Crystal record: Ti2CoAl3 (R-3m)

This crystal was derived from Ta2CoAl3 (R-3m; itself a constructed crystal) by replacing Ta by Ti.

How was it computed?
The geometry is from r2SCAN (VASP, 450 eV cutoff) under symmetry constraints. Single-point runs followed with the hybrid HSE06 (VASP) and RPA@r2SCAN (VASP). Values from PBEsol (VASP) follow a separate relaxation.

Computing times, on virtual CPUs of a shared AMD EPYC server
Method | k-points | One run
r2SCAN (VASP) | 9×9×9 | not given
r2SCAN (GPAW) | 9×9×9 | 2.6 min on 6 CPUs
PBEsol (VASP) | 9×9×9 | not given
v2-sregTM (VASP) | 9×9×9 | not given
LAK (VASP) | 9×9×9 | not given
HSE06 (VASP) | 8×8×8 | not given
RPA@r2SCAN (VASP) | n/a | not given
One run is the wall time to compute the 6-atom cell from scratch, at fixed geometry with those k-points, plus any analysis of its bands, orbitals and charges, which differs between methods. HSE06 (VASP) takes its exact exchange from every second k-point along each axis. The RPA's time for a cell covers about twenty starts of its program, on the primitive cell and several k-meshes, which count as one run.

The properties listed below are for a state with no moment on Co. The RPA's numerical error is about 5 meV per atom in a crystal with a clear gap and 15 in one without, or at times three times that, so it doesn't resolve smaller differences. Its formation energies count from magnetic elements whose own energies can be 0.1 to 0.2 eV per atom off. HSE06 tends to make a metal's bands too wide and its moments too large, so a GGA is often nearer to measurement. The density of states is a broadened average over interpolated bands, and can be 20% or more from the value at the Fermi level itself.

Where are the atoms?
data_Ti2CoAl3
_symmetry_space_group_name_H-M 'R-3m'
_symmetry_Int_Tables_number 166
_cell_length_a 5.066
_cell_length_b 5.066
_cell_length_c 11.806
_cell_angle_alpha 90
_cell_angle_beta 90
_cell_angle_gamma 120
loop_
_atom_site_label
_atom_site_fract_x
_atom_site_fract_y
_atom_site_fract_z
Al1 0 0.5 0.5
Co1 0 0 0
Ti1 0 0 0.3732

What does the calculation predict?
Method | Formation energy (eV/atom) | Volume per atom (Å³) | Density of states at E_F (states/eV per atom)
r2SCAN | −0.450 | 14.58 | 0.86
HSE06 | n/a | n/a | 0.49
PBEsol | −0.431 | 14.45 | 1.06
RPA@r2SCAN | −0.414 | n/a | n/a

It has no band gap in r2SCAN, and the states at the Fermi level are mainly Ti d and Co d. It has none in HSE06 either.

What is known of its stability?
At 0 K, the machine-learned potential SevenNet-l3i5 finds a vibration that is very soft or unstable.